Relaxed structures: P21/m ZrSe3(001) on P3221 SiO2(10-10)

4 cells of ZrSe3(001) on 3 of SiO2(10-10), with [100] along [0001]; the film is strained by −0.6% and −2.8% in the plane and +1.5% along its normal. The learned potential PET-MAD placed the film on the substrate, for up to three pairs of terminations. DFT then relaxed up to 6 Å on each side of the interface, with the rest of the substrate held and the rest of the film rigid, and the same atoms of each slab alone.

The interface (90 O, 72 Se, 45 Si and 24 Zr atoms), relaxed in r2SCAN+rVV10:
231
Lattice="0 5.3827 0 -14.622 0 0 0 0 64" pbc="T T F"
O -10.149 4.505 7.6
O -5.275 4.505 7.6
O -0.401 4.505 7.6
Si -9.779 3.753 8.851
Si -4.905 3.753 8.851
Si -0.031 3.753 8.851
O -10.487 2.419 9.393
O -5.613 2.419 9.393
O -0.739 2.419 9.393
O -13.547 4.196 9.947
O -8.673 4.196 9.947
O -3.799 4.196 9.947
O -12.494 1.178 10.537
O -7.62 1.178 10.537
O -2.746 1.178 10.537
Si -11.027 1.794 10.783
Si -6.153 1.794 10.783
Si -1.279 1.794 10.783
Si -13.462 5.38 11.059
Si -8.588 5.38 11.059
Si -3.714 5.38 11.059
O -10.067 0.599 11.289
O -5.193 0.599 11.289
O -0.319 0.599 11.289
O -11.06 2.972 11.885
O -6.186 2.972 11.885
O -1.312 2.972 11.885
O -12.926 4.76 12.442
O -8.052 4.76 12.442
O -3.178 4.76 12.442
Si -12.003 3.579 13.046
Si -7.129 3.579 13.046
Si -2.255 3.579 13.046
O -12.946 2.396 13.61
O -8.072 2.396 13.61
O -3.198 2.396 13.61
O -11.078 4.193 14.21
O -6.204 4.193 14.21
O -1.33 4.193 14.21
O -10.093 1.19 14.779
O -5.219 1.19 14.779
O -0.345 1.19 14.779
Si -13.49 1.794 15.005
Si -8.616 1.794 15.005
Si -3.742 1.794 15.005
Si -11.053 0 15.305
Si -6.179 0 15.305
Si -1.305 0 15.305
O -12.53 0.604 15.531
O -7.656 0.604 15.531
O -2.782 0.604 15.531
O -13.515 2.984 16.099
O -8.641 2.984 16.099
O -3.767 2.984 16.099
O -10.51 4.779 16.697
O -5.636 4.779 16.697
O -0.762 4.779 16.697
Si -14.449 3.588 17.265
Si -9.575 3.588 17.265
Si -4.701 3.588 17.265
O -10.51 2.398 17.834
O -5.636 2.398 17.834
O -0.762 2.398 17.834
O -13.515 4.193 18.431
O -8.641 4.193 18.431
O -3.767 4.193 18.431
O -12.53 1.19 19
O -7.656 1.19 19
O -2.782 1.19 19
Si -11.053 1.794 19.226
Si -6.179 1.794 19.226
Si -1.305 1.794 19.226
Si -13.49 0 19.526
Si -8.616 0 19.526
Si -3.742 0 19.526
O -10.093 0.604 19.752
O -5.219 0.604 19.752
O -0.345 0.604 19.752
O -11.078 2.984 20.32
O -6.204 2.984 20.32
O -1.33 2.984 20.32
O -12.947 4.779 20.918
O -8.073 4.779 20.918
O -3.199 4.779 20.918
Si -12.012 3.588 21.486
Si -7.138 3.588 21.486
Si -2.264 3.588 21.486
O -12.947 2.398 22.055
O -8.073 2.398 22.055
O -3.199 2.398 22.055
O -11.078 4.193 22.652
O -6.204 4.193 22.652
O -1.33 4.193 22.652
O -10.093 1.19 23.221
O -5.219 1.19 23.221
O -0.345 1.19 23.221
Si -13.49 1.794 23.447
Si -8.616 1.794 23.447
Si -3.742 1.794 23.447
Si -6.19 0.013 23.728
Si -1.299 0.007 23.747
Si -11.047 5.351 23.779
O -12.515 0.619 23.995
O -7.657 0.614 23.982
O -2.785 0.603 23.981
O -8.713 3.019 24.428
O -13.5 2.99 24.555
O -3.732 3.007 24.592
O -5.588 4.866 25.115
O -0.693 4.856 25.136
O -10.668 4.572 25.168
Si -9.588 3.464 25.697
Si -14.447 3.624 25.707
Si -4.669 3.71 25.728
O -5.617 2.503 26.23
O -0.84 2.482 26.192
O -8.432 4.269 26.443
O -10.117 2.136 26.502
O -13.518 4.185 26.95
O -4.057 4.449 27.09
O -6.95 0.757 27.611
O -2.268 0.875 27.622
Si -1.091 2.025 27.747
Si -6.131 2.127 27.709
Si -7.879 4.837 27.807
O -11.74 0.516 27.924
Si -13.245 0.011 27.964
O -14.321 1.155 28.038
Si -10.315 1.378 27.987
Si -3.669 0.305 28.066
O -6.928 3.487 28.282
O -9.218 0.2 28.411
O -4.741 1.498 28.417
O -1.353 3.176 28.747
O -10.338 2.605 28.994
Se -13.804 4.836 30.446
Se -3.235 5.055 30.457
Se -14.002 2.565 31.005
Se -3.05 2.753 30.976
Se -10.331 4.908 30.988
Se -6.826 4.954 30.957
Se -6.704 2.595 31.084
Se -10.34 2.412 31.178
Zr -1.15 3.913 32.505
Zr -12.104 3.757 32.564
Zr -4.941 3.881 32.59
Zr -8.607 3.761 32.658
Se -4.859 1.154 33.534
Se -1.221 1.155 33.455
Se -12.201 1.084 33.553
Se -8.539 1.089 33.591
Se -3.001 3.839 34.526
Se -14.049 3.807 34.553
Se -6.679 3.802 34.634
Se -10.392 3.803 34.68
Zr -14.017 1.116 35.56
Zr -10.361 1.116 35.56
Zr -6.706 1.116 35.56
Zr -3.05 1.116 35.56
Se -12.188 5.297 37.196
Se -8.533 5.297 37.196
Se -4.877 5.297 37.196
Se -1.222 5.297 37.196
Se -12.189 2.274 37.25
Se -8.533 2.274 37.25
Se -4.878 2.274 37.25
Se -1.222 2.274 37.25
Se -14.017 0.85 40.544
Se -10.361 0.85 40.544
Se -6.706 0.85 40.544
Se -3.05 0.85 40.544
Se -14.016 3.873 40.489
Se -10.36 3.873 40.489
Se -6.705 3.873 40.489
Se -3.049 3.873 40.489
Zr -12.189 5.031 42.18
Zr -8.533 5.031 42.18
Zr -4.878 5.031 42.18
Zr -1.222 5.031 42.18
Se -12.189 2.343 43.152
Se -8.533 2.343 43.152
Se -4.878 2.343 43.152
Se -1.222 2.343 43.152
Se -14.016 5.03 44.197
Se -10.361 5.03 44.197
Se -6.705 5.03 44.197
Se -3.05 5.03 44.197
Zr -14.017 2.342 45.169
Zr -10.361 2.342 45.169
Zr -6.706 2.342 45.169
Zr -3.05 2.342 45.169
Se -12.188 1.14 46.805
Se -8.533 1.14 46.805
Se -4.877 1.14 46.805
Se -1.222 1.14 46.805
Se -12.189 3.5 46.859
Se -8.533 3.5 46.859
Se -4.878 3.5 46.859
Se -1.222 3.5 46.859
Se -14.016 5.099 50.099
Se -10.36 5.099 50.099
Se -6.705 5.099 50.099
Se -3.049 5.099 50.099
Se -14.017 2.076 50.153
Se -10.361 2.076 50.153
Se -6.706 2.076 50.153
Se -3.05 2.076 50.153
Zr -12.189 0.874 51.789
Zr -8.533 0.874 51.789
Zr -4.878 0.874 51.789
Zr -1.222 0.874 51.789
Se -12.19 3.568 52.77
Se -8.534 3.568 52.77
Se -4.879 3.568 52.77
Se -1.223 3.568 52.77
Se -14.016 0.874 53.798
Se -10.36 0.874 53.798
Se -6.705 0.874 53.798
Se -3.049 0.874 53.798
Zr -14.019 3.568 54.781
Zr -10.364 3.568 54.781
Zr -6.708 3.568 54.781
Zr -3.053 3.568 54.781
Se -12.196 2.388 56.432
Se -8.54 2.388 56.432
Se -4.885 2.388 56.432
Se -1.229 2.388 56.432
Se -12.186 4.734 56.456
Se -8.531 4.734 56.456
Se -4.875 4.734 56.456
Se -1.22 4.734 56.456

The strained slab of P21/m ZrSe3(001) alone (72 Se and 24 Zr atoms), relaxed in r2SCAN+rVV10:
96
Lattice="0 5.3827 0 -14.622 0 0 0 0 40.32" pbc="T T F"
Se -14.027 2.665 7.401
Se -10.371 2.674 7.39
Se -6.715 2.67 7.395
Se -3.059 2.666 7.4
Se -14.035 5.021 7.399
Se -10.38 5.03 7.411
Se -6.725 5.026 7.405
Se -3.07 5.023 7.401
Zr -12.203 3.844 9.06
Zr -8.548 3.844 9.06
Zr -4.892 3.844 9.06
Zr -1.237 3.844 9.06
Se -12.203 1.154 10.032
Se -8.548 1.154 10.032
Se -4.892 1.154 10.032
Se -1.237 1.154 10.032
Se -14.03 3.844 11.075
Se -10.375 3.843 11.075
Se -6.72 3.843 11.075
Se -3.064 3.843 11.075
Zr -14.031 1.154 12.046
Zr -10.375 1.154 12.046
Zr -6.72 1.154 12.046
Zr -3.064 1.154 12.046
Se -12.203 2.312 13.736
Se -8.548 2.312 13.736
Se -4.892 2.312 13.736
Se -1.236 2.312 13.736
Se -12.203 5.335 13.682
Se -8.547 5.335 13.682
Se -4.892 5.335 13.682
Se -1.236 5.335 13.682
Se -14.031 0.888 17.03
Se -10.376 0.888 17.03
Se -6.72 0.888 17.03
Se -3.064 0.888 17.03
Se -14.03 3.912 16.976
Se -10.374 3.912 16.976
Se -6.719 3.912 16.976
Se -3.063 3.912 16.976
Zr -12.203 5.07 18.666
Zr -8.548 5.07 18.666
Zr -4.892 5.07 18.666
Zr -1.237 5.07 18.666
Se -12.203 2.382 19.638
Se -8.547 2.382 19.638
Se -4.892 2.382 19.638
Se -1.236 2.382 19.638
Se -14.031 5.068 20.683
Se -10.375 5.068 20.683
Se -6.72 5.068 20.683
Se -3.064 5.068 20.683
Zr -14.031 2.38 21.655
Zr -10.375 2.38 21.655
Zr -6.72 2.38 21.655
Zr -3.064 2.38 21.655
Se -12.203 1.179 23.291
Se -8.547 1.179 23.291
Se -4.892 1.179 23.291
Se -1.236 1.179 23.291
Se -12.203 3.538 23.345
Se -8.548 3.538 23.345
Se -4.892 3.538 23.345
Se -1.236 3.538 23.345
Se -14.031 2.114 26.639
Se -10.376 2.114 26.639
Se -6.72 2.114 26.639
Se -3.064 2.114 26.639
Se -14.03 5.138 26.585
Se -10.374 5.138 26.585
Se -6.719 5.138 26.585
Se -3.063 5.138 26.585
Zr -12.203 0.913 28.275
Zr -8.548 0.913 28.275
Zr -4.892 0.913 28.275
Zr -1.237 0.913 28.275
Se -12.204 3.606 29.256
Se -8.548 3.606 29.256
Se -4.893 3.606 29.256
Se -1.237 3.606 29.256
Se -14.03 0.912 30.284
Se -10.374 0.912 30.284
Se -6.719 0.912 30.284
Se -3.063 0.912 30.284
Zr -14.034 3.606 31.267
Zr -10.378 3.606 31.267
Zr -6.723 3.606 31.267
Zr -3.067 3.606 31.267
Se -12.21 2.427 32.918
Se -8.554 2.427 32.918
Se -4.899 2.427 32.918
Se -1.243 2.427 32.918
Se -12.201 4.772 32.942
Se -8.545 4.772 32.942
Se -4.89 4.772 32.942
Se -1.234 4.772 32.942

The interface (90 O, 72 Se, 45 Si and 24 Zr atoms), relaxed in r2SCAN+rVV10:
231
Lattice="0 5.3827 0 -14.622 0 0 0 0 61.44" pbc="T T F"
O -13.638 3.945 6.846
O -8.764 3.945 6.846
O -3.89 3.945 6.846
O -11.87 0.761 7.084
O -6.996 0.761 7.084
O -2.122 0.761 7.084
Si -13.154 5.165 7.635
Si -8.28 5.165 7.635
Si -3.406 5.165 7.635
O -14.216 1.032 7.942
O -9.342 1.032 7.942
O -4.468 1.032 7.942
Si -10.784 1.584 7.853
Si -5.91 1.584 7.853
Si -1.036 1.584 7.853
O -11.064 2.802 8.797
O -6.19 2.802 8.797
O -1.316 2.802 8.797
O -12.652 4.863 9.2
O -7.778 4.863 9.2
O -2.904 4.863 9.2
Si -11.986 3.586 9.895
Si -7.112 3.586 9.895
Si -2.238 3.586 9.895
O -12.996 2.469 10.47
O -8.122 2.469 10.47
O -3.248 2.469 10.47
O -11.05 4.16 11.081
O -6.176 4.16 11.081
O -1.302 4.16 11.081
O -10.09 1.18 11.604
O -5.216 1.18 11.604
O -0.342 1.18 11.604
Si -13.493 1.802 11.849
Si -8.619 1.802 11.849
Si -3.745 1.802 11.849
Si -11.053 0 12.15
Si -6.179 0 12.15
Si -1.305 0 12.15
O -12.53 0.604 12.376
O -7.656 0.604 12.376
O -2.782 0.604 12.376
O -13.515 2.984 12.944
O -8.641 2.984 12.944
O -3.767 2.984 12.944
O -10.51 4.779 13.542
O -5.636 4.779 13.542
O -0.762 4.779 13.542
Si -14.449 3.588 14.111
Si -9.575 3.588 14.111
Si -4.701 3.588 14.111
O -10.51 2.398 14.679
O -5.636 2.398 14.679
O -0.762 2.398 14.679
O -13.515 4.193 15.277
O -8.641 4.193 15.277
O -3.767 4.193 15.277
O -12.53 1.19 15.845
O -7.656 1.19 15.845
O -2.782 1.19 15.845
Si -11.053 1.794 16.071
Si -6.179 1.794 16.071
Si -1.305 1.794 16.071
Si -13.49 0 16.371
Si -8.616 0 16.371
Si -3.742 0 16.371
O -10.093 0.604 16.597
O -5.219 0.604 16.597
O -0.345 0.604 16.597
O -11.078 2.984 17.165
O -6.204 2.984 17.165
O -1.33 2.984 17.165
O -12.947 4.779 17.763
O -8.073 4.779 17.763
O -3.199 4.779 17.763
Si -12.012 3.588 18.331
Si -7.138 3.588 18.331
Si -2.264 3.588 18.331
O -12.947 2.398 18.9
O -8.073 2.398 18.9
O -3.199 2.398 18.9
O -11.078 4.193 19.498
O -6.204 4.193 19.498
O -1.33 4.193 19.498
O -10.093 1.19 20.066
O -5.219 1.19 20.066
O -0.345 1.19 20.066
Si -13.49 1.794 20.292
Si -8.616 1.794 20.292
Si -3.742 1.794 20.292
Si -11.053 0 20.592
Si -6.179 0 20.592
Si -1.305 0 20.592
O -12.53 0.604 20.818
O -7.656 0.604 20.818
O -2.782 0.604 20.818
O -13.515 2.984 21.386
O -8.641 2.984 21.386
O -3.767 2.984 21.386
O -10.505 4.769 21.985
O -5.643 4.779 21.987
O -0.745 4.797 21.983
Si -14.461 3.584 22.545
Si -4.731 3.562 22.528
Si -9.545 3.607 22.58
O -5.67 2.324 22.979
O -0.821 2.416 23.076
O -10.453 2.454 23.268
O -13.52 4.134 23.734
O -3.831 4.104 23.749
O -8.593 4.254 23.715
O -12.477 1.098 24.207
O -2.844 1.11 24.159
O -7.683 1.263 24.292
Si -1.382 1.742 24.425
Si -6.167 1.795 24.414
Si -11.044 1.743 24.589
Si -13.53 0.013 24.773
Si -8.564 0.031 24.848
Si -3.803 5.357 24.784
O -0.42 0.534 24.862
O -5.282 0.573 24.961
O -10.052 0.587 25.129
O -6.091 3.1 25.389
O -1.544 2.901 25.556
O -11.28 2.837 25.789
O -13.042 4.735 26.174
O -7.949 4.749 26.202
O -3.278 4.74 26.19
Si -12.724 3.183 26.448
Si -2.811 3.226 26.497
Si -7.173 3.38 26.549
O -13.738 2.064 26.688
O -3.738 2.124 27.019
O -7.824 2.176 27.234
Se -5.722 3.902 28.705
Se -1.871 3.769 28.859
Se -9.228 0.583 28.991
Se -12.729 3.742 29.025
Se -1.843 0.726 29.146
Se -12.831 0.707 29.21
Se -5.537 0.819 29.175
Se -9.274 3.635 29.272
Zr -7.401 4.925 30.694
Zr -3.729 4.895 30.65
Zr -0.032 4.869 30.727
Zr -10.986 4.92 30.818
Se -11.024 2.221 31.732
Se -7.366 2.227 31.692
Se -3.717 2.218 31.653
Se -0.06 2.203 31.682
Se -5.521 4.897 32.699
Se -1.909 4.903 32.695
Se -12.888 4.897 32.773
Se -9.161 4.925 32.788
Zr -12.853 2.22 33.707
Zr -9.198 2.22 33.707
Zr -5.542 2.22 33.707
Zr -1.887 2.22 33.707
Se -11.025 1.018 35.343
Se -7.37 1.018 35.343
Se -3.714 1.018 35.343
Se -0.059 1.018 35.343
Se -11.025 3.378 35.397
Se -7.37 3.378 35.397
Se -3.714 3.378 35.397
Se -0.059 3.378 35.397
Se -12.852 4.977 38.637
Se -9.197 4.977 38.637
Se -5.541 4.977 38.637
Se -1.886 4.977 38.637
Se -12.854 1.954 38.691
Se -9.198 1.954 38.691
Se -5.542 1.954 38.691
Se -1.887 1.954 38.691
Zr -11.025 0.753 40.327
Zr -7.37 0.753 40.327
Zr -3.714 0.753 40.327
Zr -0.059 0.753 40.327
Se -11.025 3.448 41.299
Se -7.37 3.448 41.299
Se -3.714 3.448 41.299
Se -0.059 3.448 41.299
Se -12.853 0.751 42.344
Se -9.198 0.751 42.344
Se -5.542 0.751 42.344
Se -1.887 0.751 42.344
Zr -12.853 3.446 43.317
Zr -9.198 3.446 43.317
Zr -5.542 3.446 43.317
Zr -1.887 3.446 43.317
Se -11.025 2.244 44.952
Se -7.37 2.244 44.952
Se -3.714 2.244 44.952
Se -0.059 2.244 44.952
Se -11.025 4.604 45.007
Se -7.37 4.604 45.007
Se -3.714 4.604 45.007
Se -0.059 4.604 45.007
Se -12.852 0.82 48.246
Se -9.197 0.82 48.246
Se -5.541 0.82 48.246
Se -1.886 0.82 48.246
Se -12.854 3.18 48.3
Se -9.198 3.18 48.3
Se -5.542 3.18 48.3
Se -1.887 3.18 48.3
Zr -11.025 1.978 49.936
Zr -7.37 1.978 49.936
Zr -3.714 1.978 49.936
Zr -0.059 1.978 49.936
Se -11.026 4.672 50.918
Se -7.371 4.672 50.918
Se -3.715 4.672 50.918
Se -0.06 4.672 50.918
Se -12.852 1.978 51.945
Se -9.197 1.978 51.945
Se -5.541 1.978 51.945
Se -1.886 1.978 51.945
Zr -12.856 4.672 52.928
Zr -9.201 4.672 52.928
Zr -5.545 4.672 52.928
Zr -1.89 4.672 52.928
Se -11.023 0.455 54.603
Se -7.368 0.455 54.603
Se -3.712 0.455 54.603
Se -0.057 0.455 54.603
Se -11.032 3.492 54.579
Se -7.377 3.492 54.579
Se -3.721 3.492 54.579
Se -0.066 3.492 54.579
